Relaxed structures: In0.875Ga0.125As0.4375P0.5625/In0.9375Ga0.0625P on InP(001)

Each layer is strained to the substrate's lattice, and an alloy is one quasirandom cell.

A superlattice of the two layers (As11Ga3In45P37), relaxed in r2SCAN:
96
Lattice="8.3226 0 0 0 8.3226 0 0 0 35.3285" pbc="T T T"
In 4.194 0.013 0.692
In 8.286 0.002 0.722
In 0.006 4.164 0.816
In 4.156 4.153 0.751
As 2.091 0.001 2.218
P 6.227 0.012 2.203
P 2.113 4.169 2.267
P 6.211 4.156 2.251
In 2.111 2.104 3.745
In 6.211 2.063 3.71
In 6.182 6.266 3.683
In 2.148 6.229 3.76
As 8.317 2.086 5.246
As 8.302 6.235 5.19
As 4.166 1.982 5.348
P 4.191 6.338 5.276
In 4.188 4.232 6.718
Ga 4.193 8.239 6.717
In 8.297 4.184 6.775
In 8.299 8.296 6.762
P 6.126 8.297 8.109
P 6.223 4.173 8.205
As 2.193 8.202 8.193
As 2.1 4.272 8.289
In 6.168 2.056 9.588
In 6.22 6.256 9.639
In 2.146 2.051 9.671
Ga 2.107 6.262 9.72
P 0.082 6.26 11.011
As 8.294 2.065 11.107
P 4.082 6.239 11.061
P 4.185 2.083 11.158
In 0.012 4.236 12.573
In 4.153 4.188 12.578
In 8.294 8.249 12.589
In 4.186 8.295 12.557
P 6.241 4.206 14.038
P 2.084 4.189 14.06
As 2.09 8.303 14.094
P 6.229 8.278 14.065
In 2.076 2.136 15.549
In 6.245 2.088 15.466
In 2.13 6.195 15.619
In 6.195 6.233 15.582
As 4.183 2.091 17.067
As 8.299 2.092 17.074
P 4.171 6.228 17.119
As 8.315 6.231 17.106
In 0.003 0.01 18.638
In 4.171 4.183 18.624
In 4.159 8.297 18.598
In 8.312 4.152 18.662
P 2.092 0.014 20.092
P 6.232 0.003 20.08
P 2.09 4.149 20.1
P 6.231 4.16 20.109
In 2.082 6.244 21.543
In 6.241 6.25 21.548
In 2.091 2.08 21.594
In 6.232 2.074 21.557
P 8.302 2.079 23.037
P 0 6.244 22.999
P 4.161 6.245 23.002
P 4.182 2.08 23.057
In 4.185 4.187 24.489
In 8.299 4.182 24.483
In 4.184 8.299 24.491
In 8.3 8.303 24.484
P 2.079 0.001 25.904
P 2.079 4.163 25.907
P 6.243 4.265 25.997
P 6.243 8.22 25.996
In 2.081 2.079 27.354
In 6.241 2.08 27.354
In 2.081 6.245 27.354
Ga 6.242 6.244 27.351
P 4.265 6.248 28.712
P 8.219 6.248 28.705
P 0 2.078 28.801
P 4.161 2.077 28.806
In 4.18 4.187 30.216
In 8.304 4.189 30.207
In 4.186 8.3 30.234
In 8.298 8.298 30.224
P 2.076 4.187 31.655
P 6.246 4.167 31.686
P 2.075 8.3 31.67
P 6.248 8.321 31.722
In 2.068 2.089 33.111
In 6.254 2.1 33.154
In 2.074 6.238 33.16
In 6.248 6.226 33.162
P 0.009 2.107 34.622
P 4.152 2.1 34.578
P 4.163 6.228 34.608
P 8.32 6.219 34.633
